Relaxed surfaces of NbSnTi2 (P42/mmc)

Miller indices refer to the conventional cell with roughly a = 5.2 Å, c = 5.3 Å. A slab's termination, or an adsorbate's site, needn't be the most stable one. Unless it was free, the lattice is the bulk crystal's, which may come from another functional.

A (100) slab (8 Nb, 8 Sn and 16 Ti atoms, net moment 15.6 μB), relaxed in r2SCAN with the first 14 atoms held:
32
Lattice="7.4263 0 0 0.1693 7.4244 0 0 0 25.4014" pbc="T T F"
Nb 6.519 0.928 11.363
Sn 1.899 1.856 11.363
Nb 4.705 2.784 11.363
Nb 2.891 4.64 11.363
Sn 5.697 5.568 11.363
Nb 1.076 6.496 11.363
Ti 3.713 0 12.701
Ti 0.085 3.712 12.701
Ti 0.956 0.935 14.019
Sn 5.612 1.856 14.019
Ti 2.841 2.777 14.019
Ti 4.754 4.647 14.019
Sn 1.984 5.568 14.019
Ti 6.639 6.49 14.019
Ti 0.085 3.712 7.513
Sn 5.557 1.802 8.577
Sn 2.039 5.622 8.577
Ti 0.88 1.005 8.857
Ti 2.773 2.856 8.857
Ti 4.822 4.569 8.857
Ti 6.716 6.42 8.857
Ti 3.713 0 9.918
Ti 0.085 3.712 9.955
Ti 3.713 0 15.368
Ti 0.085 3.712 15.464
Nb 6.432 0.914 16.541
Nb 4.689 2.698 16.541
Nb 2.906 4.727 16.541
Nb 1.163 6.51 16.541
Sn 1.856 1.9 16.76
Sn 5.74 5.524 16.76
Ti 3.713 0 17.881

A (100) slab (4 Nb, 4 Sn and 8 Ti atoms, net moment 5.7 μB), relaxed in r2SCAN with the first 8 atoms held:
16
Lattice="5.191 0 0 0 5.3107 0 0 0 24.0833" pbc="T T F"
Nb 1.298 0 10.045
Nb 3.893 0 10.045
Sn 0 2.655 10.045
Ti 2.595 2.655 11.383
Sn 2.595 0 12.701
Ti 0 1.337 12.701
Ti 0 3.973 12.701
Ti 2.595 2.655 14.019
Sn 2.595 0 7.29
Ti 0 1.294 7.599
Ti 0 4.017 7.599
Ti 2.595 2.655 8.59
Nb 1.373 0 15.279
Nb 3.818 0 15.279
Sn 0 2.655 15.395
Ti 2.595 2.655 16.568

A (001) slab (8 Nb, 8 Sn and 16 Ti atoms, net moment 19.3 μB), relaxed in r2SCAN:
32
Lattice="7.5105 0 0 0 7.5105 0 0 0 25.162" pbc="T T F"
Nb 0 0 7.56
Sn 5.562 1.948 8.496
Sn 1.948 5.562 8.496
Ti 2.752 0.867 8.852
Ti 0.867 2.752 8.852
Ti 6.643 4.759 8.852
Ti 4.759 6.643 8.852
Nb 0 0 9.948
Nb 3.755 3.755 9.891
Ti 4.68 0.959 11.219
Ti 6.552 2.83 11.219
Ti 0.959 4.68 11.219
Ti 2.83 6.552 11.219
Sn 1.888 1.888 11.369
Sn 5.623 5.623 11.369
Nb 3.755 3.755 12.526
Nb 0 0 12.636
Sn 5.643 1.867 13.793
Sn 1.867 5.643 13.793
Ti 2.796 0.925 13.943
Ti 0.925 2.796 13.943
Ti 6.585 4.714 13.943
Ti 4.714 6.585 13.943
Nb 3.755 3.755 15.214
Nb 0 0 15.271
Ti 4.623 1.003 16.31
Ti 6.507 2.888 16.31
Ti 1.003 4.623 16.31
Ti 2.888 6.507 16.31
Sn 1.807 1.807 16.666
Sn 5.703 5.703 16.666
Nb 3.755 3.755 17.602

A (211) slab (10 Nb, 10 Sn and 20 Ti atoms, net moment 13.6 μB), relaxed in r2SCAN:
40
Lattice="7.4263 0 0 0.1693 9.1282 0 0 0 24.4987" pbc="T T F"
Ti 3.013 3.894 7.669
Nb 0.898 8.618 7.685
Sn 5.667 2.889 7.869
Ti 7.475 5.208 7.949
Sn 5.586 7.569 7.856
Ti 3.487 0.638 7.951
Ti 1.047 2.284 8.601
Nb 2.712 6.962 8.567
Nb 4.661 5.345 9.508
Ti 6.474 0.696 9.575
Ti 3.698 2.294 9.983
Ti 7.487 6.932 9.994
Sn 1.78 0.039 10.224
Sn 1.871 4.634 10.168
Nb 6.504 3.858 10.591
Ti 4.701 8.392 10.601
Nb 0.864 2.343 11.69
Ti 2.87 6.883 11.69
Sn 5.527 1.58 12.249
Ti 3.769 3.885 12.203
Sn 5.612 6.144 12.249
Ti 7.455 8.403 12.296
Nb 2.765 0.817 12.809
Ti 0.928 5.406 12.809
Ti 6.523 3.896 13.898
Nb 4.72 8.431 13.908
Sn 1.849 3.121 14.275
Sn 1.927 7.654 14.331
Ti 7.357 0.866 14.516
Ti 3.737 5.357 14.504
Ti 4.58 2.464 14.923
Nb 6.563 6.943 14.991
Ti 2.582 0.876 15.897
Nb 1.086 5.326 15.932
Ti 0.141 2.522 16.547
Sn 5.388 0.271 16.629
Sn 5.638 4.719 16.642
Ti 3.749 7.081 16.55
Nb 2.9 3.67 16.813
Ti 0.785 8.395 16.829

A (210) slab (20 Nb, 20 Sn and 40 Ti atoms, net moment 29.7 μB), relaxed in r2SCAN:
80
Lattice="5.191 0 0 0 23.7501 0 0 0 26.6551" pbc="T T F"
Sn 0 21.23 7.505
Ti 0 14.344 8.249
Ti 0 2.54 8.256
Sn 2.595 1.107 8.406
Sn 2.595 12.937 8.375
Ti 2.595 21.759 8.539
Ti 2.595 9.795 8.585
Ti 2.595 15.841 8.643
Ti 2.595 4.046 8.659
Nb 1.381 7.168 8.782
Nb 3.81 7.168 8.782
Nb 1.373 18.978 8.75
Nb 3.818 18.978 8.75
Ti 0 23.703 9.1
Ti 0 11.859 9.207
Sn 0 4.826 9.878
Sn 0 16.645 9.857
Ti 0 9.389 10.24
Ti 0 21.356 10.402
Ti 2.595 11.26 10.796
Ti 2.595 23.16 10.808
Nb 1.308 2.377 10.877
Nb 3.883 2.377 10.877
Nb 1.308 14.194 10.887
Nb 3.883 14.194 10.887
Ti 2.595 5.381 10.973
Ti 2.595 17.231 10.965
Sn 2.595 20.195 11.031
Sn 2.595 8.325 11.084
Ti 0 7.147 11.632
Ti 0 18.978 11.56
Sn 0 0.004 12.065
Sn 0 11.816 12.104
Ti 0 4.755 12.798
Ti 0 16.635 12.809
Ti 2.595 0.625 13.236
Sn 2.595 3.563 13.328
Ti 2.595 12.503 13.255
Sn 2.595 15.438 13.328
Nb 1.271 21.407 13.297
Nb 3.92 21.407 13.297
Ti 2.595 6.5 13.419
Nb 1.271 9.468 13.358
Nb 3.92 9.468 13.358
Ti 2.595 18.372 13.4
Ti 0 14.24 13.846
Ti 0 2.37 13.857
Sn 0 7.121 14.59
Sn 0 19.06 14.551
Ti 0 23.729 15.023
Ti 0 11.898 15.095
Sn 2.595 10.68 15.624
Sn 2.595 22.55 15.571
Ti 2.595 1.744 15.682
Ti 2.595 13.644 15.691
Nb 1.308 4.748 15.778
Nb 3.883 4.748 15.778
Ti 2.595 7.715 15.847
Nb 1.308 16.681 15.768
Nb 3.883 16.681 15.768
Ti 2.595 19.615 15.859
Ti 0 9.519 16.253
Ti 0 21.486 16.415
Sn 0 2.299 16.777
Sn 0 14.23 16.798
Ti 0 19.016 17.448
Ti 0 7.173 17.555
Nb 1.373 11.898 17.905
Nb 3.818 11.898 17.905
Nb 1.381 23.707 17.873
Nb 3.81 23.707 17.873
Ti 2.595 3.079 17.996
Ti 2.595 15.034 18.012
Ti 2.595 9.116 18.117
Ti 2.595 21.08 18.07
Sn 2.595 6.018 18.249
Sn 2.595 17.939 18.28
Ti 0 4.585 18.399
Ti 0 16.531 18.406
Sn 0 9.645 19.15

A (112) slab (10 Nb, 10 Sn and 20 Ti atoms, net moment 10.5 μB), relaxed in r2SCAN:
40
Lattice="7.5105 0 0 0 9.1298 0 0 0 24.3958" pbc="T T F"
Ti 3.073 0.927 7.645
Ti 0.683 5.492 7.645
Sn 5.512 4.304 7.842
Sn 5.754 8.868 7.842
Nb 0.072 2.033 8.03
Nb 3.683 6.597 8.03
Ti 2.663 3.727 8.573
Ti 1.092 8.292 8.573
Ti 4.655 2.104 9.549
Ti 6.61 6.669 9.549
Nb 0.001 3.651 9.973
Nb 3.755 8.216 9.973
Sn 1.892 1.397 10.163
Sn 1.863 5.961 10.163
Ti 6.635 0.646 10.494
Ti 4.631 5.211 10.494
Ti 2.845 3.661 11.668
Ti 0.911 8.226 11.668
Nb 3.831 0.6 12.198
Sn 5.633 2.883 12.198
Nb 7.434 5.165 12.198
Sn 5.633 7.448 12.198
Ti 0.911 2.104 12.728
Ti 2.845 6.669 12.728
Ti 6.635 0.554 13.902
Ti 4.631 5.119 13.902
Sn 1.863 4.369 14.233
Sn 1.892 8.934 14.233
Nb 3.755 2.115 14.423
Nb 0.001 6.68 14.423
Ti 6.61 3.661 14.847
Ti 4.655 8.226 14.847
Ti 1.092 2.038 15.823
Ti 2.663 6.603 15.823
Nb 3.683 3.733 16.365
Nb 0.072 8.298 16.365
Sn 5.754 1.462 16.553
Sn 5.512 6.027 16.553
Ti 3.073 0.273 16.751
Ti 0.683 4.838 16.751

A (102) slab (20 Nb, 20 Sn and 40 Ti atoms, net moment 32.1 μB), relaxed in r2SCAN:
80
Lattice="5.3107 0 0 0 23.644 0 0 0 26.4395" pbc="T T F"
Sn 2.655 23.412 7.443
Ti 2.655 4.773 8.231
Ti 2.655 16.488 8.255
Sn 0 3.387 8.365
Sn 0 15.167 8.358
Nb 0 0.271 8.497
Nb 0 12.062 8.668
Nb 0 18.053 8.747
Ti 1.305 21.215 8.732
Ti 4.005 21.215 8.732
Nb 0 6.293 8.759
Ti 1.281 9.457 8.824
Ti 4.03 9.457 8.824
Ti 2.655 2.238 9.018
Ti 2.655 14.064 9.139
Sn 2.655 18.851 9.745
Sn 2.655 7.079 9.782
Ti 2.655 11.683 10.243
Ti 2.655 23.517 10.31
Nb 0 1.628 10.745
Ti 1.316 4.656 10.748
Ti 3.995 4.656 10.748
Nb 0 13.447 10.799
Ti 1.32 16.443 10.778
Ti 3.991 16.443 10.778
Nb 0 7.665 10.905
Nb 0 19.434 10.894
Sn 0 22.374 10.956
Sn 0 10.569 11.082
Ti 2.655 21.169 11.515
Ti 2.655 9.381 11.561
Sn 2.655 2.269 11.95
Sn 2.655 14.045 12.02
Ti 2.655 7.019 12.718
Ti 2.655 18.835 12.692
Nb 0 2.867 13.088
Nb 0 14.699 13.144
Sn 0 5.805 13.22
Sn 0 17.627 13.22
Ti 1.357 23.547 13.153
Ti 3.953 23.547 13.153
Ti 1.357 11.706 13.287
Ti 3.953 11.706 13.287
Nb 0 20.555 13.296
Nb 0 8.742 13.351
Ti 2.655 4.59 13.721
Ti 2.655 16.418 13.747
Sn 2.655 21.208 14.42
Sn 2.655 9.34 14.49
Ti 2.655 2.228 14.878
Ti 2.655 14.085 14.925
Sn 0 1.04 15.357
Nb 0 3.945 15.534
Sn 0 12.88 15.483
Nb 0 15.819 15.545
Nb 0 21.807 15.64
Ti 1.316 6.953 15.691
Ti 3.995 6.953 15.691
Nb 0 9.981 15.695
Ti 1.32 18.81 15.662
Ti 3.991 18.81 15.662
Ti 2.655 11.737 16.13
Ti 2.655 23.57 16.196
Sn 2.655 4.531 16.658
Sn 2.655 16.402 16.694
Ti 2.655 21.189 17.301
Ti 2.655 9.371 17.422
Ti 1.281 2.152 17.616
Ti 4.03 2.152 17.616
Nb 0 5.316 17.681
Ti 1.305 14.038 17.707
Ti 4.005 14.038 17.707
Nb 0 17.201 17.692
Nb 0 23.191 17.771
Nb 0 11.338 17.943
Sn 0 8.222 18.075
Sn 0 20.087 18.081
Ti 2.655 6.836 18.208
Ti 2.655 18.765 18.184
Sn 2.655 11.841 18.996

A (111) slab (16 Nb, 16 Sn and 32 Ti atoms, net moment 5.9 μB), relaxed in r2SCAN:
64
Lattice="7.5105 0 0 0 12.8138 0 0 0 26.9613" pbc="T T F"
Ti 1.187 10.365 7.632
Ti 0.749 0.4 7.661
Nb 3.465 12.129 7.693
Sn 5.539 1.366 8.122
Sn 1.864 7.64 8.219
Ti 6.503 8.302 8.938
Ti 2.701 1.689 9.043
Nb 0.15 3.479 8.996
Ti 2.96 4.934 9.008
Nb 3.661 9.951 9.037
Ti 6.587 11.412 8.955
Sn 5.74 5.57 9.617
Sn 1.789 11.936 9.932
Nb 7.474 1.382 10.377
Ti 4.677 2.944 10.414
Ti 1.023 6.037 10.43
Nb 3.848 7.689 10.385
Ti 0.872 9.249 10.438
Ti 4.592 12.507 10.376
Sn 5.636 9.872 11.233
Sn 1.916 3.407 11.258
Ti 6.665 3.999 11.878
Nb 3.814 5.574 11.886
Ti 6.656 7.178 11.893
Ti 2.851 10.324 12.014
Ti 2.806 0.768 12.077
Nb 7.43 12.008 12.061
Sn 5.601 1.361 12.685
Sn 1.948 7.676 12.74
Ti 0.903 1.818 13.488
Nb 3.802 3.525 13.499
Ti 0.973 5.027 13.495
Ti 4.729 8.278 13.466
Nb 0.047 9.779 13.463
Ti 4.659 11.486 13.473
Sn 5.704 5.628 14.221
Sn 1.845 11.943 14.276
Nb 3.674 1.296 14.9
Ti 6.607 2.981 14.947
Ti 6.562 12.536 14.885
Ti 2.901 6.126 15.068
Nb 0.058 7.731 15.075
Ti 2.909 9.306 15.083
Sn 1.88 3.433 15.728
Sn 5.672 9.898 15.703
Ti 4.627 4.055 16.523
Ti 4.778 7.267 16.531
Ti 0.922 10.36 16.548
Ti 0.837 0.797 16.585
Nb 0.092 5.615 16.576
Nb 3.719 11.922 16.584
Sn 5.544 1.368 17.029
Sn 1.985 7.734 17.344
Nb 7.417 3.354 17.924
Ti 6.456 11.615 17.919
Ti 2.832 1.892 18.006
Ti 2.748 5.002 18.023
Ti 6.715 8.371 17.953
Nb 3.905 9.826 17.965
Sn 5.619 5.664 18.742
Sn 1.783 11.939 18.839
Ti 4.504 0.09 19.3
Nb 7.22 1.175 19.268
Ti 4.942 2.939 19.329

A (201) slab (20 Nb, 20 Sn and 40 Ti atoms, net moment 28.6 μB), relaxed in r2SCAN:
80
Lattice="5.3107 0 0 0 23.3229 0 0 0 26.6001" pbc="T T F"
Sn 0 1.265 7.359
Nb 0 8.116 8.348
Sn 2.655 9.393 8.331
Nb 0 19.709 8.349
Ti 2.655 0.754 8.426
Sn 2.655 21.003 8.391
Ti 2.655 12.398 8.602
Ti 1.347 3.366 8.744
Ti 3.963 3.366 8.744
Ti 2.655 6.502 8.676
Ti 2.655 18.115 8.704
Ti 1.375 14.947 8.849
Ti 3.936 14.947 8.849
Nb 0 10.463 9.147
Nb 0 22.142 9.059
Sn 0 5.697 9.778
Sn 0 17.302 9.8
Nb 0 1.056 10.294
Nb 0 12.721 10.307
Ti 1.351 8.076 10.797
Ti 3.96 8.076 10.797
Ti 1.348 19.695 10.797
Ti 3.962 19.695 10.797
Ti 2.655 22.634 10.8
Ti 2.655 5.127 10.91
Ti 2.655 10.948 10.86
Ti 2.655 16.741 10.933
Sn 2.655 2.186 10.989
Sn 2.655 13.824 11.121
Nb 0 3.395 11.572
Nb 0 15.024 11.618
Sn 0 21.999 12.027
Sn 0 10.349 12.079
Nb 0 5.682 12.742
Nb 0 17.325 12.774
Ti 2.655 21.41 13.185
Ti 1.314 0.998 13.252
Ti 3.997 0.998 13.252
Ti 2.655 3.899 13.339
Sn 2.655 6.824 13.3
Ti 2.655 9.75 13.261
Ti 1.314 12.65 13.348
Ti 3.997 12.65 13.348
Sn 2.655 18.486 13.3
Ti 2.655 15.561 13.415
Nb 0 19.646 13.826
Nb 0 7.967 13.858
Sn 0 3.3 14.521
Sn 0 14.972 14.573
Nb 0 10.254 15.028
Nb 0 21.948 14.983
Sn 2.655 23.148 15.479
Sn 2.655 11.463 15.611
Ti 2.655 2.701 15.74
Ti 2.655 8.522 15.69
Ti 2.655 20.23 15.667
Ti 1.351 5.573 15.803
Ti 3.96 5.573 15.803
Ti 2.655 14.338 15.8
Ti 1.348 17.277 15.803
Ti 3.962 17.277 15.803
Nb 0 0.928 16.293
Nb 0 12.592 16.306
Sn 0 7.952 16.822
Sn 0 19.669 16.8
Nb 0 3.186 17.454
Nb 0 14.829 17.541
Ti 1.375 22.025 17.751
Ti 3.936 22.025 17.751
Ti 2.655 7.147 17.924
Ti 1.347 10.283 17.856
Ti 3.963 10.283 17.856
Ti 2.655 18.856 17.896
Ti 2.655 1.251 17.998
Ti 2.655 12.895 18.174
Sn 2.655 15.968 18.209
Sn 2.655 4.256 18.269
Nb 0 5.533 18.252
Nb 0 17.263 18.251
Sn 0 12.384 19.241

A (110) slab (6 Nb, 6 Sn and 12 Ti atoms, net moment 9.2 μB), relaxed in r2SCAN with the first 8 atoms held:
24
Lattice="5.191 0 0 0 7.5105 0 0 0 25.1001" pbc="T T F"
Ti 2.595 2.823 11.145
Ti 0 4.687 11.145
Nb 1.298 0 12.077
Nb 3.893 0 12.077
Ti 0 2.823 13.009
Ti 2.595 4.687 13.009
Sn 2.595 1.878 13.955
Sn 0 5.633 13.955
Ti 0 1.173 7.485
Ti 2.595 6.338 7.485
Nb 1.298 3.755 8.502
Nb 3.893 3.755 8.502
Ti 2.595 0.932 9.08
Ti 0 6.579 9.08
Sn 0 1.843 10.253
Sn 2.595 5.668 10.253
Ti 0 0.856 14.839
Ti 2.595 6.655 14.839
Nb 1.298 3.755 15.894
Nb 3.893 3.755 15.894
Ti 2.595 1.031 16.757
Ti 0 6.48 16.757
Sn 0 1.751 17.57
Sn 2.595 5.759 17.57

A (221) slab (24 Nb, 24 Sn and 48 Ti atoms, net moment 20.6 μB), relaxed in r2SCAN:
96
Lattice="11.6614 0 0 -4.837 14.2208 0 0 0 25.374" pbc="T T F"
Sn 6.736 12.2 7.466
Ti 3.952 11.974 7.632
Ti 6.548 4.846 7.686
Nb 5.516 2.196 8.145
Nb 3.082 9.272 8.112
Ti 10.434 0.623 8.325
Sn 1.152 2.283 8.312
Sn -1.199 9.423 8.292
Ti 3.58 4.279 8.363
Ti 8.063 7.885 8.398
Ti 1.103 11.37 8.39
Nb 7.92 2.701 8.943
Nb 5.504 9.863 8.856
Ti -0.787 6.544 9.13
Sn 2.143 6.697 9.127
Ti -3.133 13.673 9.106
Ti 5.145 6.637 9.211
Sn -0.248 13.834 9.16
Ti 2.737 13.779 9.196
Nb 10.361 3.456 9.633
Nb 7.966 10.632 9.586
Ti 8.039 5.733 9.935
Ti 3.435 2.21 10.042
Ti 5.579 12.865 10.033
Ti 1.045 9.293 10.055
Sn 3.29 11.087 10.233
Sn 5.703 3.991 10.267
Nb 1.001 4.298 10.445
Nb -1.374 11.409 10.478
Ti -1.901 8.148 10.812
Ti 3.862 8.317 10.847
Ti 0.515 1.068 10.865
Ti 6.291 1.244 10.885
Sn 9.241 1.136 10.983
Sn 6.814 8.265 10.963
Nb 3.295 5.142 11.378
Nb 0.881 12.241 11.381
Ti 3.382 0.188 11.804
Ti 8.086 3.685 11.799
Sn -1.315 5.465 11.807
Ti 0.987 7.268 11.795
Ti 5.668 10.821 11.788
Sn -3.717 12.585 11.787
Nb 5.632 5.956 12.311
Nb 3.201 13.054 12.299
Ti -0.691 2.763 12.591
Ti -3.08 9.874 12.576
Sn 2.193 2.752 12.684
Sn -0.206 9.824 12.69
Ti 5.067 2.702 12.798
Ti 2.678 9.812 12.783
Nb 8.017 6.62 13.063
Nb 5.61 13.742 13.075
Ti 7.98 1.755 13.586
Ti 1 5.308 13.579
Sn 3.303 7.11 13.567
Ti 5.563 8.89 13.575
Ti -1.395 12.387 13.57
Sn 0.867 14.211 13.587
Nb 1.106 0.335 13.993
Nb -1.308 7.434 13.996
Sn 6.835 4.311 14.411
Sn 4.408 11.439 14.391
Ti 9.787 4.259 14.527
Ti 7.358 11.332 14.489
Ti 1.473 11.508 14.509
Ti 3.888 4.428 14.562
Nb 3.361 1.166 14.896
Nb 0.986 8.278 14.929
Sn 10.358 1.489 15.141
Sn 7.946 8.584 15.107
Ti 0.943 3.283 15.319
Ti -1.447 10.366 15.332
Ti 3.232 13.931 15.341
Ti 5.609 6.843 15.439
Nb 3.288 9.119 15.741
Nb 5.682 1.943 15.788
Sn -0.156 5.879 16.247
Ti 8.504 5.939 16.163
Ti 2.774 6.031 16.244
Sn -2.601 12.963 16.214
Ti 6.074 13.017 16.178
Ti 0.283 13.123 16.268
Nb 5.729 9.874 16.431
Nb 8.145 2.713 16.518
Ti 0.884 1.206 16.984
Ti 5.586 4.69 16.976
Ti -1.592 8.297 17.011
Ti 3.215 11.953 17.049
Sn 3.186 3.152 17.082
Sn 0.835 10.293 17.062
Nb -3.528 10.38 17.229
Nb -1.095 3.303 17.262
Ti 9.697 0.602 17.742
Ti 7.1 7.73 17.688
Sn 6.913 0.376 17.908

A (212) slab (24 Nb, 24 Sn and 48 Ti atoms, net moment 29.4 μB), relaxed in r2SCAN:
96
Lattice="11.822 0 0 -4.5587 14.1357 0 0 0 25.293" pbc="T T F"
Sn 2.38 0.671 7.447
Nb 11.323 0.467 7.66
Nb 9.086 7.455 7.683
Ti 8.109 4.846 8.104
Ti 5.851 11.912 8.079
Sn 1.632 12.103 8.211
Ti 1.513 3.366 8.323
Sn 3.844 5.102 8.255
Ti 6.317 6.982 8.343
Ti -0.732 10.532 8.407
Ti 3.969 14.063 8.369
Ti -1.195 5.461 8.908
Ti -3.443 12.576 8.867
Nb 4.209 2.197 9.053
Nb 1.925 9.184 9.126
Sn 4.893 9.34 9.105
Nb 10.175 2.19 9.198
Sn 7.13 2.286 9.168
Nb 7.976 9.243 9.156
Ti 1.348 6.224 9.632
Ti -0.899 13.282 9.572
Ti -1.04 8.314 9.903
Ti 1.212 1.286 10.005
Ti 6.064 4.904 10.041
Ti 3.825 11.954 10.029
Sn 6.145 13.69 10.237
Sn 8.404 6.618 10.265
Ti 1.437 14.02 10.428
Ti 3.724 6.993 10.462
Nb 3.124 3.782 10.796
Nb 0.841 10.802 10.762
Nb 6.724 10.89 10.825
Sn 0.161 3.809 10.921
Nb 8.993 3.837 10.866
Sn -2.12 10.887 10.915
Ti 6.028 7.792 11.33
Ti 8.316 0.717 11.35
Sn 3.67 1.084 11.718
Ti 3.729 9.879 11.714
Ti 6.017 2.875 11.801
Ti -0.955 6.375 11.801
Sn 1.375 8.141 11.785
Ti -3.223 13.446 11.81
Ti 10.694 1.536 12.242
Ti 8.462 8.621 12.233
Nb -0.292 12.51 12.546
Nb 1.956 5.434 12.574
Sn 2.612 12.43 12.633
Nb 7.768 5.329 12.747
Sn 4.864 5.409 12.66
Nb 5.52 12.405 12.719
Ti 1.34 2.167 13.051
Ti -0.986 9.218 13.06
Ti 6.018 0.829 13.492
Ti -1.123 4.393 13.483
Sn 6.101 9.698 13.507
Ti -3.391 11.464 13.492
Sn 8.365 2.619 13.575
Ti 3.747 7.96 13.579
Ti 3.719 2.986 13.943
Ti 1.448 10.047 13.963
Sn -2.226 6.952 14.378
Sn -4.507 14.03 14.372
Nb -1.517 14.002 14.427
Nb 0.752 6.949 14.468
Nb 6.635 7.037 14.531
Nb 4.352 14.057 14.497
Ti 3.752 10.846 14.831
Ti 6.039 3.819 14.865
Sn -0.928 11.221 15.028
Sn 1.331 4.149 15.056
Ti 10.823 2.417 15.288
Ti 3.652 5.885 15.264
Ti 1.412 12.935 15.252
Ti 8.516 9.525 15.39
Ti 8.375 4.557 15.721
Ti 6.128 11.615 15.661
Sn 4.905 1.417 16.125
Nb 1.86 1.513 16.095
Nb -0.5 8.596 16.137
Nb 7.825 1.506 16.24
Sn 2.583 8.499 16.188
Nb 5.551 8.655 16.167
Ti -0.903 5.263 16.426
Ti -3.151 12.378 16.385
Ti 3.507 3.776 16.924
Ti 8.208 7.307 16.886
Ti 10.522 0.337 16.97
Ti 1.159 10.856 16.95
Sn 3.632 12.737 17.038
Sn 5.844 5.736 17.082
Ti 1.625 5.927 17.214
Ti -0.633 12.993 17.189
Nb 0.712 3.236 17.633
Nb -1.61 10.383 17.61
Sn 9.655 3.033 17.846
